Relaxed surfaces of AlAgF6 (R-3)

Miller indices refer to the conventional cell with roughly a = 4.8 Å, c = 13.3 Å. A slab's termination, or an adsorbate's site, needn't be the most stable one. Unless it was free, the lattice is the bulk crystal's, which may come from another functional.

A (01-12) slab (3 Ag, 3 Al and 18 F atoms), relaxed in r2SCAN+rVV10:
24
Lattice="4.8525 0 0 0 5.2779 0 0 0 24.7939" pbc="T T F"
F 0.55 5.249 7.032
F 3.703 1.519 7.926
F 3.292 4.18 7.928
Al 4.674 0.02 8.551
Ag 2.254 2.659 8.583
F 1.212 1.131 9.208
F 0.758 3.791 9.173
F 3.972 0.156 10.108
F 3.085 2.883 10.828
F 0.965 2.014 11.839
F 1.529 4.596 11.805
Ag 0 0.408 12.397
Al 2.426 3.047 12.397
F 3.323 1.498 12.989
F 3.888 4.081 12.955
F 1.768 3.211 13.965
F 0.881 0.66 14.686
F 4.095 2.303 15.621
F 3.641 4.963 15.586
Al 0.179 0.796 16.243
Ag 2.598 3.435 16.211
F 1.56 1.914 16.866
F 1.149 4.576 16.868
F 4.303 0.845 17.762

A (11-20) slab (5 Ag, 5 Al and 30 F atoms, net moment 6 μB), relaxed in r2SCAN+rVV10:
40
Lattice="5.2779 0 0 0.8164 7.1229 0 0 0 26.0018" pbc="T T F"
F 3.392 3.084 6.658
F 1.242 0.743 7.236
F 3.255 5.431 7.48
Al 3.023 3.724 8.135
Ag 2.746 0.17 8.161
F 1.406 4.013 8.726
F 2.991 2.009 8.882
F 5.198 6.664 9.061
F 4.027 4.156 9.5
F 0.276 1.632 9.862
F 2.283 6.475 9.939
Ag 0.43 3.567 10.561
Al 0.832 7.108 10.611
F 3.723 0.566 11.311
F 5.738 5.481 11.336
F 2.188 3.034 11.498
F 0.852 0.561 12.113
F 4.622 3.063 12.247
F 3.187 5.196 12.294
Ag 2.639 0 13.001
Al 3.047 3.561 13.001
F 2.907 1.927 13.708
F 1.473 4.06 13.754
F 5.242 6.562 13.889
F 3.906 4.089 14.504
F 0.356 1.642 14.665
F 2.372 6.557 14.691
Al 5.262 0.015 15.391
Ag 5.664 3.556 15.441
F 3.811 0.648 16.063
F 5.819 5.491 16.14
F 2.067 2.967 16.502
F 0.896 0.459 16.941
F 3.104 5.114 17.12
F 4.688 3.11 17.276
Ag 3.348 6.953 17.84
Al 3.072 3.399 17.866
F 2.839 1.692 18.522
F 4.852 6.38 18.765
F 2.702 4.039 19.343

A (01-12) slab (5 Ag, 5 Al and 30 F atoms, net moment 2 μB), relaxed in r2SCAN+rVV10 with the first 14 atoms held:
40
Lattice="4.8525 0 0 0 5.2779 0 0 0 31.9168" pbc="T T F"
F 3.167 1.49 12.931
F 3.904 3.926 12.945
F 1.689 3.246 14.032
F 0.737 0.618 14.323
F 4.112 2.374 15.425
F 3.375 5.215 15.41
Al 0 0.816 15.958
Ag 2.426 3.455 15.958
F 1.478 1.696 16.507
F 0.741 4.537 16.492
F 4.115 1.015 17.594
F 3.164 3.665 17.884
F 1.686 0.143 18.986
F 0.948 2.984 18.971
F 0.488 5.197 7.105
F 3.719 1.502 8.056
F 3.224 4.197 8.077
Ag 2.229 2.619 8.671
Al 4.668 5.254 8.65
F 0.69 3.712 9.226
F 1.246 1.038 9.262
F 4.017 0.144 10.255
F 3.094 2.851 10.803
F 1.6 4.578 11.823
F 0.901 2.104 11.851
Ag 4.792 0.385 12.354
Al 2.404 3.032 12.381
Al 2.448 3.879 19.536
Ag 0.06 1.248 19.562
F 3.253 2.333 20.094
F 3.952 4.807 20.066
F 1.758 4.06 21.114
F 0.835 1.489 21.662
F 3.606 0.595 22.655
F 4.163 3.198 22.691
Ag 2.623 4.292 23.246
Al 0.185 1.657 23.267
F 1.629 2.714 23.84
F 1.134 0.131 23.861
F 4.364 1.714 24.812

A (11-20) slab (8 Ag, 8 Al and 48 F atoms, net moment 12 μB), relaxed in r2SCAN+rVV10 with the first 22 atoms held:
64
Lattice="5.2779 0 0 0.8164 7.1229 0 0 0 33.2805" pbc="T T F"
F 2.849 1.926 13.738
F 1.49 4.095 13.741
F 5.215 6.574 13.949
F 3.926 4.11 14.479
F 0.198 1.635 14.69
F 2.374 6.589 14.687
Al 0 0 15.427
Ag 0.408 3.561 15.427
F 3.721 0.534 16.168
F 5.896 5.487 16.164
F 2.168 3.013 16.376
F 0.879 0.549 16.905
F 4.604 3.028 17.113
F 3.246 5.197 17.116
Ag 2.639 0 17.853
Al 3.047 3.561 17.853
F 2.849 1.926 18.591
F 1.49 4.095 18.594
F 5.215 6.574 18.802
F 3.926 4.11 19.331
F 0.198 1.635 19.542
F 2.374 6.589 19.539
F 3.378 3.098 6.667
F 1.242 0.756 7.249
F 3.254 5.442 7.492
Al 3.022 3.735 8.148
Ag 2.748 0.182 8.169
F 1.407 4.023 8.744
F 2.995 2.02 8.891
F 5.201 6.669 9.064
F 4.031 4.165 9.511
F 0.279 1.635 9.871
F 2.287 6.48 9.946
Ag 0.43 3.568 10.577
Al 0.833 7.109 10.614
F 3.725 0.568 11.315
F 5.741 5.485 11.345
F 2.19 3.029 11.505
F 0.844 0.555 12.124
F 4.613 3.036 12.253
F 3.214 5.196 12.272
Ag 2.636 0.001 12.994
Al 3.048 3.566 13.01
Ag 0.412 3.561 20.286
Al 6.093 7.119 20.27
F 3.712 0.525 21.027
F 0.649 5.488 21.008
F 2.203 3.006 21.156
F 0.857 0.533 21.776
F 3.4 5.199 21.935
F 4.6 2.993 21.966
Al 3.03 3.575 22.667
Ag 3.434 7.116 22.704
F 1.576 4.204 23.334
F 2.768 1.926 23.409
F 5.11 6.52 23.77
F 3.94 4.015 24.217
F 5.33 1.542 24.389
F 2.457 6.661 24.537
Ag 5.577 3.379 25.111
Al 0.842 6.949 25.132
F 0.61 5.242 25.789
F 1.805 2.806 26.032
F 4.947 0.464 26.613
